Relaxed structures from a DFT study of Cr on Hf's site in HfZrO4 (P21)

They can include metastable forms and reference structures, such as a clean host or a free molecule. Learned potentials proposed many of the starting structures, and made any amorphous part.

A periodic cell (CrHf31O128Zr32, charge +2), relaxed in r2SCAN:
192
Lattice="10.1016 -10.1551 -0.0009 -10.1016 -10.1551 0.0009 -10.097 0 -10.5312" pbc="T T T"
Hf -13.959 -15.255 -10.362
Hf -8.93 -15.243 -10.365
Hf -14.007 -10.153 -10.36
Hf -8.941 -10.149 -10.36
Hf -3.898 -10.133 -10.364
Hf -8.934 -5.056 -10.351
Hf -13.955 -5.042 -10.364
Cr -18.957 -10.318 -10.189
O -7.892 -17.051 -9.822
O -7.911 -11.955 -9.83
O -12.963 -11.923 -9.827
O -2.841 -11.913 -9.787
O -12.968 -6.862 -9.828
O -2.855 -6.872 -9.839
O -7.91 -6.844 -9.835
O -7.935 -1.66 -9.818
O -10.079 -19.222 -9.602
O -15.448 -8.893 -9.353
O -10.332 -8.886 -9.362
O -10.31 -14.002 -9.335
O -5.249 -13.95 -9.329
O -5.25 -8.878 -9.338
O -10.297 -3.805 -9.308
O -5.235 -3.816 -9.342
O -10.303 -16.62 -9.13
O -5.238 -16.486 -9.146
O -15.368 -11.441 -9.143
O -10.292 -11.439 -9.114
O -5.243 -11.414 -9.127
O -10.297 -6.339 -9.135
O -5.242 -6.343 -9.128
O -0.161 -11.473 -9.015
O -8.023 -19.763 -8.568
O -12.993 -14.525 -8.61
O -7.956 -14.536 -8.609
O -2.898 -14.506 -8.61
O -13.051 -9.445 -8.617
O -7.953 -9.435 -8.621
O -2.837 -9.394 -8.639
O -7.923 -4.311 -8.631
Zr -8.896 -17.819 -8.083
Zr -13.967 -12.702 -8.065
Zr -8.928 -12.7 -8.064
Zr -3.897 -12.682 -8.057
Zr -13.977 -7.605 -8.058
Zr -8.937 -7.608 -8.072
Zr -3.875 -7.595 -8.078
Zr -8.941 -2.562 -7.958
Zr -11.286 -15.255 -7.746
Zr -6.251 -15.22 -7.735
Zr -16.325 -10.173 -7.706
Zr -11.316 -10.151 -7.745
Zr -1.231 -10.211 -7.713
Zr -6.254 -10.14 -7.742
Zr -11.304 -5.075 -7.733
Zr -6.236 -5.069 -7.733
O -7.221 -17.086 -7.216
O -12.278 -11.992 -7.178
O -7.227 -11.986 -7.189
O -2.185 -11.988 -7.151
O -12.286 -6.901 -7.202
O -7.225 -6.896 -7.2
O -2.19 -6.887 -7.171
O -7.209 -1.84 -7.183
O 0.114 -8.902 -6.751
O -9.932 -13.979 -6.677
O -4.88 -13.968 -6.674
O -14.99 -8.883 -6.67
O -9.946 -8.896 -6.728
O -4.88 -8.884 -6.693
O -4.877 -3.806 -6.667
O -9.944 -3.822 -6.645
O -9.904 -16.527 -6.483
O -4.879 -16.499 -6.475
O -14.967 -11.421 -6.462
O -4.868 -11.424 -6.469
O -9.921 -6.348 -6.473
O -4.87 -6.337 -6.461
O -9.929 -11.431 -6.436
O 0.171 -11.444 -6.401
O -7.266 -14.501 -5.978
O -2.216 -14.497 -5.964
O -12.336 -9.403 -5.995
O -7.269 -9.399 -5.966
O -2.226 -9.412 -5.96
O 2.81 -9.396 -5.995
O -7.276 -4.32 -5.973
O -2.207 -4.337 -5.97
Hf -6.221 -12.713 -5.46
Hf -11.291 -7.615 -5.452
Hf -6.235 -7.606 -5.451
Hf -6.24 -17.77 -5.439
Hf -11.289 -12.709 -5.433
Hf -1.197 -12.707 -5.393
Hf -1.196 -7.617 -5.45
Hf -6.223 -2.549 -5.416
Hf -8.952 -15.253 -5.124
Hf -3.888 -15.238 -5.099
Hf -8.935 -10.161 -5.118
Hf 1.163 -10.159 -5.086
Hf -13.995 -10.141 -5.1
Hf -3.89 -10.145 -5.115
Hf -8.939 -5.083 -5.09
Hf -3.878 -5.086 -5.091
O -2.87 -17.027 -4.572
O -7.856 -11.933 -4.556
O -2.861 -11.937 -4.551
O 2.208 -11.935 -4.556
O -7.901 -6.856 -4.581
O -2.872 -6.891 -4.551
O 2.185 -6.878 -4.578
O -2.811 -1.749 -4.527
O -10.282 -8.898 -4.191
O -5.256 -13.96 -4.066
O -5.258 -8.89 -4.096
O -0.21 -8.88 -4.095
O 4.83 -8.88 -4.077
O -5.235 -3.803 -4.058
O -0.188 -3.804 -4.074
O -0.195 -13.954 -4.05
O -5.253 -16.495 -3.866
O -0.215 -16.493 -3.873
O -5.233 -11.434 -3.875
O 4.887 -11.423 -3.852
O -0.203 -6.333 -3.869
O -10.221 -11.428 -3.779
O -0.192 -11.417 -3.832
O -5.238 -6.352 -3.847
O -2.91 -19.549 -3.369
O -7.948 -14.527 -3.368
O -2.898 -14.508 -3.353
O 2.153 -14.523 -3.34
O -2.936 -9.451 -3.331
O -7.951 -9.438 -3.296
O 2.142 -9.44 -3.345
O -2.879 -4.346 -3.346
Zr -3.894 -17.738 -2.799
Zr -8.856 -12.727 -2.84
Zr -3.844 -12.696 -2.8
Zr 1.177 -12.674 -2.785
Zr -8.939 -7.579 -2.825
Zr -3.877 -7.62 -2.792
Zr 1.164 -7.596 -2.809
Zr -3.841 -2.518 -2.778
Zr -6.238 -10.21 -2.581
Zr -6.24 -15.229 -2.469
Zr -1.185 -15.203 -2.457
Zr -11.335 -10.111 -2.531
Zr -1.204 -10.136 -2.469
Zr 3.854 -10.145 -2.474
Zr -6.243 -5.063 -2.473
Zr -1.176 -5.024 -2.461
O -2.224 -16.982 -1.897
O -7.225 -11.968 -1.884
O -2.166 -11.969 -1.908
O 2.891 -11.983 -1.915
O -7.223 -6.924 -1.886
O -2.18 -6.861 -1.927
O 2.864 -6.89 -1.926
O -2.091 -1.821 -1.882
O -10.18 -8.696 -1.683
O -4.891 -13.946 -1.4
O 0.18 -13.933 -1.39
O -5.105 -8.891 -1.399
O 0.137 -8.851 -1.419
O 5.206 -8.872 -1.415
O -4.872 -3.797 -1.403
O 0.185 -3.665 -1.378
O -4.896 -16.482 -1.199
O 0.184 -16.453 -1.202
O -4.867 -11.417 -1.216
O 0.173 -11.394 -1.188
O 5.258 -11.416 -1.195
O -4.834 -6.326 -1.199
O 0.179 -6.279 -1.21
O -9.86 -11.135 -0.899
O -2.223 -14.451 -0.708
O 2.849 -14.506 -0.691
O -2.295 -9.351 -0.733
O 2.823 -9.402 -0.709
O 7.852 -9.402 -0.722
O -2.188 -4.293 -0.684
O 2.82 -4.289 -0.716
O -7.751 -9.542 -0.574
Hf -1.183 -17.796 -0.251
Hf -6.175 -12.718 -0.189
Hf -1.18 -12.686 -0.159
Hf 3.867 -12.686 -0.169
Hf -1.194 -7.584 -0.185
Hf 3.852 -7.611 -0.171
Hf -6.181 -7.494 -0.142
Hf -1.179 -2.49 -0.101

A periodic cell (CrHf31O128Zr32, atomic moments summing to 1.8 μB), relaxed in r2SCAN:
192
Lattice="10.1016 -10.1551 -0.0009 -10.1016 -10.1551 0.0009 -10.097 0 -10.5312" pbc="T T T"
Hf -13.961 -15.247 -10.368
Hf -8.932 -15.224 -10.361
Hf -13.986 -10.158 -10.365
Hf -8.925 -10.147 -10.37
Hf -3.871 -10.149 -10.371
Hf -13.961 -5.067 -10.375
Hf -8.931 -5.062 -10.362
Cr -18.891 -10.263 -10.185
O -7.887 -16.996 -9.823
O -12.943 -11.939 -9.829
O -7.895 -11.949 -9.836
O -2.814 -11.927 -9.818
O -12.953 -6.87 -9.836
O -7.899 -6.861 -9.842
O -2.841 -6.88 -9.843
O -7.894 -1.738 -9.822
O -10.148 -19.123 -9.473
O -10.302 -8.877 -9.358
O -10.302 -13.969 -9.33
O -5.239 -13.958 -9.343
O -15.362 -8.89 -9.344
O -5.237 -8.882 -9.342
O -10.292 -3.785 -9.327
O -5.231 -3.81 -9.338
O -10.292 -16.549 -9.127
O -5.236 -16.503 -9.137
O -15.325 -11.432 -9.124
O -10.279 -11.422 -9.134
O -5.222 -11.424 -9.129
O -0.118 -11.418 -9.113
O -10.283 -6.332 -9.136
O -5.231 -6.343 -9.132
O -7.925 -19.646 -8.609
O -12.988 -14.532 -8.609
O -7.943 -14.513 -8.607
O -2.897 -14.527 -8.612
O -13.003 -9.442 -8.621
O -7.938 -9.44 -8.623
O -2.853 -9.418 -8.63
O -7.929 -4.344 -8.622
Zr -8.903 -17.797 -8.099
Zr -13.956 -12.696 -8.062
Zr -8.916 -12.682 -8.067
Zr -3.861 -12.687 -8.072
Zr -13.968 -7.603 -8.068
Zr -8.918 -7.602 -8.078
Zr -3.859 -7.599 -8.082
Zr -8.914 -2.535 -8.03
Zr -1.173 -10.165 -7.764
Zr -11.276 -15.237 -7.734
Zr -6.237 -15.223 -7.74
Zr -16.313 -10.161 -7.726
Zr -11.291 -10.144 -7.749
Zr -6.23 -10.141 -7.744
Zr -11.287 -5.06 -7.741
Zr -6.227 -5.067 -7.736
O -7.207 -17.074 -7.204
O -12.255 -11.988 -7.19
O -7.212 -11.977 -7.189
O -2.143 -11.985 -7.197
O -12.264 -6.898 -7.205
O -7.208 -6.902 -7.204
O -2.163 -6.902 -7.186
O -7.195 -1.835 -7.183
O -9.919 -13.959 -6.668
O -4.873 -13.958 -6.679
O -14.97 -8.88 -6.673
O -9.927 -8.882 -6.716
O -4.864 -8.881 -6.687
O 0.159 -8.886 -6.72
O -9.922 -3.804 -6.666
O -4.866 -3.805 -6.669
O -9.9 -16.503 -6.469
O -4.859 -16.493 -6.471
O -14.948 -11.422 -6.459
O -9.907 -11.419 -6.471
O -4.853 -11.419 -6.468
O 0.199 -11.422 -6.455
O -9.906 -6.337 -6.476
O -4.855 -6.339 -6.467
O -7.255 -14.492 -5.969
O -2.204 -14.483 -5.973
O -12.311 -9.407 -5.989
O -7.251 -9.401 -5.981
O -2.199 -9.42 -5.975
O 2.839 -9.403 -5.983
O -7.255 -4.328 -5.972
O -2.198 -4.337 -5.967
Hf -11.28 -7.608 -5.453
Hf -6.227 -17.764 -5.442
Hf -11.271 -12.69 -5.433
Hf -6.227 -12.693 -5.442
Hf -1.177 -12.687 -5.43
Hf -6.222 -7.609 -5.445
Hf -1.18 -7.614 -5.449
Hf -6.214 -2.54 -5.428
Hf -8.937 -15.224 -5.094
Hf -3.88 -15.225 -5.1
Hf -8.925 -10.152 -5.125
Hf -13.974 -10.145 -5.093
Hf -3.878 -10.142 -5.109
Hf 1.175 -10.149 -5.102
Hf -8.928 -5.073 -5.098
Hf -3.871 -5.082 -5.095
O -2.853 -17.021 -4.577
O -7.885 -11.939 -4.557
O -2.854 -11.944 -4.569
O 2.208 -11.941 -4.567
O -7.892 -6.857 -4.586
O -2.858 -6.888 -4.563
O 2.201 -6.866 -4.571
O -2.837 -1.787 -4.558
O -10.274 -8.88 -4.161
O -5.249 -13.95 -4.072
O -0.192 -13.948 -4.068
O -5.253 -8.882 -4.082
O -0.196 -8.875 -4.087
O 4.847 -8.879 -4.078
O -5.241 -3.808 -4.065
O -0.196 -3.79 -4.057
O -5.235 -16.49 -3.865
O -0.198 -16.486 -3.874
O -10.27 -11.413 -3.864
O -5.235 -11.413 -3.86
O -0.182 -11.414 -3.862
O 4.881 -11.422 -3.859
O -5.231 -6.347 -3.855
O -0.19 -6.334 -3.864
O -2.89 -19.573 -3.364
O -2.893 -14.508 -3.353
O 2.154 -9.442 -3.35
O -7.953 -14.515 -3.34
O 2.156 -14.526 -3.342
O -7.952 -9.441 -3.346
O -2.909 -9.446 -3.341
O -2.891 -4.366 -3.347
Zr -3.866 -17.751 -2.801
Zr -3.865 -12.683 -2.8
Zr 1.185 -12.676 -2.8
Zr -8.921 -12.649 -2.779
Zr -8.939 -7.594 -2.819
Zr -3.886 -7.62 -2.792
Zr 1.178 -7.597 -2.808
Zr -3.849 -2.527 -2.791
Zr -6.245 -15.216 -2.474
Zr -1.186 -15.212 -2.462
Zr -6.279 -10.182 -2.497
Zr -11.274 -10.13 -2.489
Zr -1.188 -10.139 -2.477
Zr 3.866 -10.144 -2.477
Zr -6.242 -5.08 -2.465
Zr -1.183 -5.042 -2.459
O -2.193 -17.004 -1.911
O -7.183 -12.013 -1.925
O -2.161 -11.972 -1.923
O 2.895 -11.983 -1.924
O -7.217 -6.94 -1.91
O -2.174 -6.89 -1.929
O 2.882 -6.899 -1.927
O -2.123 -1.836 -1.915
O -10.095 -8.743 -1.597
O -4.875 -13.956 -1.407
O 0.18 -13.937 -1.403
O -4.99 -8.902 -1.405
O 0.163 -8.867 -1.419
O 5.22 -8.878 -1.419
O -4.872 -3.812 -1.412
O 0.187 -3.759 -1.391
O -4.874 -16.492 -1.199
O 0.195 -16.458 -1.198
O -4.86 -11.424 -1.195
O 0.19 -11.403 -1.205
O 5.256 -11.423 -1.201
O -4.863 -6.354 -1.19
O 0.188 -6.319 -1.207
O -9.847 -11.307 -1.147
O -2.21 -14.461 -0.705
O 2.842 -14.49 -0.703
O -2.241 -9.384 -0.723
O 2.841 -9.407 -0.711
O 7.867 -9.405 -0.72
O -2.192 -4.313 -0.697
O 2.843 -4.322 -0.698
O -7.483 -9.479 -0.616
Hf -1.149 -17.807 -0.211
Hf -6.206 -12.702 -0.172
Hf -1.172 -12.683 -0.172
Hf 3.878 -12.692 -0.176
Hf -1.181 -7.598 -0.182
Hf 3.873 -7.612 -0.177
Hf -1.119 -2.465 -0.169
Hf -6.24 -7.599 -0.145

A periodic cell (CrHf31O128Zr32, charge -2, atomic moments summing to 3.5 μB), relaxed in r2SCAN:
192
Lattice="10.1016 -10.1551 -0.0009 -10.1016 -10.1551 0.0009 -10.097 0 -10.5312" pbc="T T T"
Hf -13.962 -15.252 -10.361
Hf -8.93 -15.205 -10.357
Hf -3.872 -10.159 -10.353
Hf -13.984 -10.147 -10.369
Hf -8.924 -10.139 -10.362
Hf -13.97 -5.074 -10.368
Cr -18.894 -10.286 -10.294
Hf -8.915 -5.058 -10.343
O -7.914 -6.909 -9.851
O -7.888 -16.989 -9.829
O -2.835 -11.954 -9.837
O -12.949 -11.944 -9.828
O -7.899 -11.942 -9.835
O -12.948 -6.874 -9.837
O -2.843 -6.883 -9.827
O -7.875 -2.15 -9.792
O -5.241 -13.96 -9.343
O -10.295 -13.925 -9.328
O -15.337 -8.877 -9.337
O -10.296 -8.871 -9.338
O -5.259 -8.885 -9.336
O -10.319 -3.802 -9.319
O -5.231 -3.827 -9.325
O -0.371 -8.775 -9.179
O -5.224 -16.497 -9.12
O -10.26 -16.444 -9.136
O -15.343 -11.423 -9.138
O -10.281 -11.403 -9.134
O -5.239 -11.43 -9.128
O -0.152 -11.406 -9.143
O -5.23 -6.357 -9.123
O -10.291 -6.342 -9.134
O -7.941 -19.589 -8.617
O -12.985 -14.521 -8.605
O -7.936 -14.493 -8.606
O -2.903 -14.537 -8.602
O -7.946 -9.452 -8.605
O -2.948 -9.491 -8.575
O -12.992 -9.441 -8.616
O -7.996 -4.509 -8.537
Zr -8.942 -17.793 -8.109
Zr -13.976 -12.682 -8.065
Zr -8.917 -12.668 -8.064
Zr -3.853 -12.683 -8.071
Zr -13.976 -7.602 -8.068
Zr -8.912 -7.592 -8.072
Zr -3.854 -7.621 -8.068
Zr -8.912 -2.537 -8.078
Zr -16.361 -10.138 -7.75
Zr -1.152 -10.121 -7.756
Zr -11.275 -15.218 -7.73
Zr -6.24 -15.233 -7.738
Zr -11.289 -10.137 -7.74
Zr -6.226 -10.139 -7.733
Zr -11.282 -5.057 -7.737
Zr -6.232 -5.084 -7.726
O -7.217 -17.064 -7.189
O -12.259 -11.983 -7.192
O -7.208 -11.975 -7.185
O -2.148 -12.003 -7.198
O -12.257 -6.905 -7.198
O -7.189 -6.937 -7.193
O -2.161 -6.894 -7.183
O -7.206 -1.823 -7.178
O -4.875 -13.956 -6.677
O -9.917 -13.947 -6.664
O -14.976 -8.878 -6.676
O -9.923 -8.874 -6.694
O -4.873 -8.876 -6.661
O -9.921 -3.804 -6.656
O -4.865 -3.802 -6.666
O 0.211 -8.876 -6.624
O -9.912 -16.486 -6.461
O -4.854 -16.493 -6.463
O -14.948 -11.417 -6.465
O -9.906 -11.411 -6.479
O -4.851 -11.415 -6.468
O 0.194 -11.408 -6.467
O -9.904 -6.338 -6.469
O -4.854 -6.341 -6.456
O -7.253 -14.485 -5.96
O -2.204 -14.489 -5.967
O -12.309 -9.407 -5.977
O -7.248 -9.413 -5.968
O -2.202 -9.397 -5.969
O 2.857 -9.417 -5.959
O -7.242 -4.335 -5.952
O -2.198 -4.325 -5.959
Hf -6.232 -17.764 -5.448
Hf -11.272 -12.677 -5.434
Hf -6.221 -12.682 -5.432
Hf -1.171 -12.682 -5.447
Hf -11.276 -7.605 -5.444
Hf -6.224 -7.614 -5.425
Hf -1.169 -7.607 -5.436
Hf -6.22 -2.528 -5.439
Hf -8.929 -15.219 -5.087
Hf -3.878 -15.224 -5.098
Hf -13.982 -10.143 -5.096
Hf -8.929 -10.145 -5.109
Hf -3.88 -10.144 -5.096
Hf 1.168 -10.141 -5.098
Hf -8.93 -5.067 -5.095
Hf -3.874 -5.069 -5.093
O -2.849 -17.024 -4.573
O -7.903 -11.947 -4.566
O -2.844 -11.94 -4.569
O 2.205 -11.948 -4.563
O -7.902 -6.862 -4.581
O -2.849 -6.868 -4.562
O 2.199 -6.867 -4.566
O -2.851 -1.794 -4.566
O -5.246 -13.954 -4.072
O -0.195 -13.946 -4.065
O -10.29 -8.873 -4.118
O -5.248 -8.874 -4.058
O -0.202 -8.869 -4.051
O 4.848 -8.878 -4.075
O -5.242 -3.797 -4.064
O -0.197 -3.785 -4.053
O -5.225 -16.5 -3.865
O -0.19 -16.487 -3.865
O -10.294 -11.404 -3.888
O -5.233 -11.415 -3.87
O -0.18 -11.409 -3.863
O 4.874 -11.417 -3.861
O -5.23 -6.334 -3.858
O -0.185 -6.327 -3.856
O -2.893 -19.591 -3.352
O -2.89 -14.512 -3.352
O -7.961 -9.45 -3.354
O -7.952 -14.525 -3.33
O 2.154 -14.518 -3.341
O -2.892 -9.438 -3.345
O 2.15 -9.443 -3.341
O -2.891 -4.365 -3.339
Zr -3.858 -17.761 -2.793
Zr -3.875 -12.671 -2.806
Zr 1.183 -12.675 -2.802
Zr -8.93 -12.638 -2.78
Zr -8.938 -7.605 -2.793
Zr -3.873 -7.599 -2.792
Zr 1.179 -7.594 -2.799
Zr -3.854 -2.521 -2.789
Zr -6.239 -15.232 -2.477
Zr -1.188 -15.213 -2.458
Zr -11.264 -10.129 -2.463
Zr -1.186 -10.133 -2.467
Zr 3.867 -10.139 -2.476
Zr -6.236 -5.066 -2.462
Zr -6.267 -10.142 -2.427
Zr -1.178 -5.042 -2.444
O -2.189 -17.012 -1.913
O -7.178 -12.027 -1.928
O -2.154 -11.978 -1.93
O 2.893 -11.98 -1.924
O -7.216 -6.894 -1.933
O -2.156 -6.895 -1.922
O 2.904 -6.936 -1.942
O -2.149 -1.827 -1.915
O -10.062 -8.762 -1.52
O -4.852 -13.975 -1.416
O 0.176 -13.931 -1.402
O -4.851 -8.881 -1.406
O 0.181 -8.867 -1.402
O 5.223 -8.884 -1.411
O -4.867 -3.801 -1.407
O 0.202 -3.782 -1.381
O -4.858 -16.505 -1.197
O 0.2 -16.453 -1.195
O -9.873 -11.374 -1.245
O -4.832 -11.417 -1.211
O 0.196 -11.401 -1.202
O 5.243 -11.42 -1.199
O -4.867 -6.344 -1.195
O 0.201 -6.324 -1.196
O -2.203 -14.47 -0.692
O 2.846 -14.473 -0.705
O -7.237 -9.407 -0.729
O -2.199 -9.408 -0.699
O 2.849 -9.421 -0.704
O 7.872 -9.409 -0.695
O 2.893 -4.43 -0.691
O -2.194 -4.322 -0.695
Hf -1.143 -17.793 -0.166
Hf -6.206 -12.738 -0.183
Hf -1.177 -12.674 -0.173
Hf 3.878 -12.689 -0.169
Hf -6.269 -7.651 -0.183
Hf -1.172 -7.599 -0.172
Hf 3.877 -7.614 -0.175
Hf -1.108 -2.465 -0.167

A periodic cell (CrHf31O128Zr32, charge -4, atomic moments summing to 2 μB), relaxed in r2SCAN:
192
Lattice="10.1016 -10.1551 -0.0009 -10.1016 -10.1551 0.0009 -10.097 0 -10.5312" pbc="T T T"
Hf -13.958 -15.235 -10.362
Hf -8.94 -15.163 -10.362
Hf -13.953 -10.151 -10.392
Hf -3.845 -10.163 -10.358
Hf -8.916 -10.13 -10.375
Hf -13.995 -5.108 -10.357
Hf -8.915 -5.061 -10.345
O -2.891 -11.983 -9.866
O -7.878 -16.827 -9.83
O -12.935 -11.951 -9.83
O -7.891 -11.921 -9.842
O -12.924 -6.866 -9.828
O -7.892 -6.887 -9.845
O -2.827 -6.864 -9.85
O -7.857 -1.852 -9.813
Cr -18.986 -10.276 -9.688
O -15.194 -8.864 -9.393
O -5.252 -13.962 -9.349
O -10.306 -13.907 -9.322
O -10.275 -8.863 -9.348
O -5.242 -8.888 -9.344
O -0.163 -8.828 -9.31
O -10.288 -3.815 -9.339
O -5.23 -3.804 -9.337
O -0.337 -11.494 -9.227
O -15.316 -11.416 -9.155
O -10.273 -11.389 -9.151
O -5.199 -16.494 -9.051
O -10.295 -16.443 -9.14
O -5.238 -11.422 -9.127
O -10.266 -6.34 -9.127
O -5.22 -6.348 -9.128
O -7.562 -19.134 -8.82
O -12.988 -14.516 -8.607
O -2.891 -14.529 -8.606
O -7.933 -14.436 -8.605
O -12.945 -9.454 -8.625
O -7.932 -9.441 -8.618
O -2.867 -9.434 -8.639
O -7.927 -4.4 -8.608
Zr -8.911 -17.712 -8.101
Zr -13.976 -12.67 -8.066
Zr -3.841 -12.686 -8.085
Zr -8.91 -12.648 -8.064
Zr -13.967 -7.628 -8.06
Zr -8.901 -7.595 -8.072
Zr -3.825 -7.625 -8.09
Zr -8.931 -2.455 -8.087
Zr -16.414 -10.211 -7.763
Zr -1.082 -10.15 -7.754
Zr -11.279 -15.201 -7.727
Zr -6.242 -15.216 -7.734
Zr -11.274 -10.137 -7.746
Zr -6.21 -10.13 -7.74
Zr -6.227 -5.059 -7.734
Zr -11.266 -5.043 -7.743
O -12.24 -11.985 -7.201
O -2.157 -12.008 -7.19
O -7.202 -11.949 -7.182
O -12.241 -6.898 -7.202
O -7.187 -6.916 -7.207
O -2.154 -6.883 -7.191
O -7.129 -1.932 -7.182
O -7.235 -16.966 -7.127
O -4.871 -13.951 -6.672
O -9.915 -13.931 -6.666
O -14.991 -8.887 -6.681
O -9.915 -8.87 -6.701
O -4.854 -8.875 -6.675
O -4.84 -3.816 -6.663
O 0.248 -8.84 -6.609
O -9.911 -3.798 -6.649
O -14.917 -11.431 -6.468
O -9.891 -11.405 -6.492
O -4.84 -11.405 -6.475
O -9.888 -6.335 -6.472
O -4.849 -6.345 -6.453
O -9.925 -16.453 -6.448
O -4.839 -16.499 -6.442
O 0.174 -11.422 -6.429
O -2.201 -14.499 -5.965
O -12.312 -9.395 -5.987
O -7.244 -9.392 -5.988
O -2.18 -9.387 -5.975
O 2.844 -9.418 -5.99
O -2.196 -4.325 -5.957
O -7.257 -14.442 -5.95
O -7.225 -4.367 -5.949
Hf -6.226 -17.767 -5.465
Hf -11.273 -7.598 -5.453
Hf -11.272 -12.673 -5.441
Hf -6.218 -12.66 -5.433
Hf -1.178 -12.696 -5.441
Hf -6.214 -7.604 -5.436
Hf -1.164 -7.604 -5.446
Hf -6.203 -2.544 -5.439
Hf -8.92 -15.209 -5.088
Hf -3.882 -15.222 -5.096
Hf -13.985 -10.137 -5.11
Hf -8.924 -10.134 -5.121
Hf -3.859 -10.132 -5.107
Hf 1.165 -10.131 -5.105
Hf -8.922 -5.062 -5.101
Hf -3.87 -5.083 -5.092
O -2.841 -17.016 -4.572
O 2.208 -11.953 -4.579
O -7.898 -11.928 -4.565
O -2.839 -11.934 -4.567
O -7.891 -6.859 -4.588
O -2.846 -6.873 -4.56
O 2.204 -6.869 -4.557
O -2.856 -1.795 -4.578
O -5.251 -13.949 -4.07
O -0.194 -13.946 -4.061
O -10.289 -8.874 -4.142
O -5.241 -8.873 -4.08
O 4.846 -8.874 -4.076
O -5.243 -3.814 -4.062
O -0.196 -3.784 -4.059
O -0.199 -8.866 -4.047
O -5.222 -16.491 -3.853
O -0.185 -16.486 -3.869
O -10.303 -11.4 -3.933
O -5.221 -11.413 -3.886
O -0.172 -11.41 -3.856
O 4.865 -11.412 -3.872
O -0.177 -6.329 -3.853
O -5.231 -6.341 -3.845
O -2.894 -19.587 -3.365
O -2.889 -14.499 -3.354
O -7.957 -9.432 -3.387
O 2.161 -9.434 -3.356
O -7.954 -14.536 -3.326
O 2.158 -14.52 -3.341
O -2.884 -9.44 -3.348
O -2.891 -4.367 -3.344
Zr -3.85 -17.761 -2.799
Zr -3.883 -12.663 -2.805
Zr 1.198 -12.673 -2.811
Zr -8.948 -12.632 -2.777
Zr -8.928 -7.609 -2.799
Zr -3.894 -7.611 -2.773
Zr 1.189 -7.588 -2.801
Zr -3.883 -2.53 -2.804
Zr -6.238 -15.212 -2.469
Zr -1.185 -15.209 -2.465
Zr -11.25 -10.146 -2.471
Zr -1.173 -10.126 -2.479
Zr 3.874 -10.128 -2.478
Zr -1.189 -5.064 -2.457
Zr -6.285 -10.141 -2.428
Zr -6.245 -5.098 -2.429
O -7.172 -12.042 -1.956
O -2.187 -17.002 -1.922
O -2.164 -11.957 -1.929
O 2.891 -11.953 -1.932
O -7.235 -6.898 -1.909
O -2.159 -6.913 -1.925
O 2.902 -6.908 -1.925
O -2.219 -1.822 -1.927
O -10.08 -8.747 -1.564
O -4.854 -13.967 -1.415
O 0.165 -13.917 -1.413
O -4.841 -8.909 -1.431
O 0.197 -8.869 -1.409
O 5.232 -8.872 -1.415
O -4.875 -3.809 -1.406
O 0.193 -3.821 -1.397
O -9.956 -11.451 -1.337
O -4.858 -16.493 -1.193
O 0.192 -16.437 -1.194
O -4.845 -11.43 -1.212
O 0.203 -11.396 -1.209
O 5.228 -11.408 -1.212
O -4.897 -6.37 -1.157
O 0.2 -6.341 -1.194
O -7.248 -9.417 -0.792
O -2.202 -14.455 -0.701
O 2.819 -14.418 -0.725
O -2.172 -9.404 -0.707
O 2.855 -9.399 -0.713
O 7.877 -9.401 -0.718
O -2.213 -4.364 -0.706
O 2.869 -4.358 -0.693
Hf -1.126 -17.792 -0.187
Hf -6.23 -12.688 -0.178
Hf -1.174 -12.663 -0.183
Hf 3.883 -12.677 -0.173
Hf -1.167 -7.598 -0.168
Hf 3.894 -7.606 -0.173
Hf -1.149 -2.51 -0.221
Hf -6.38 -7.771 -0.09
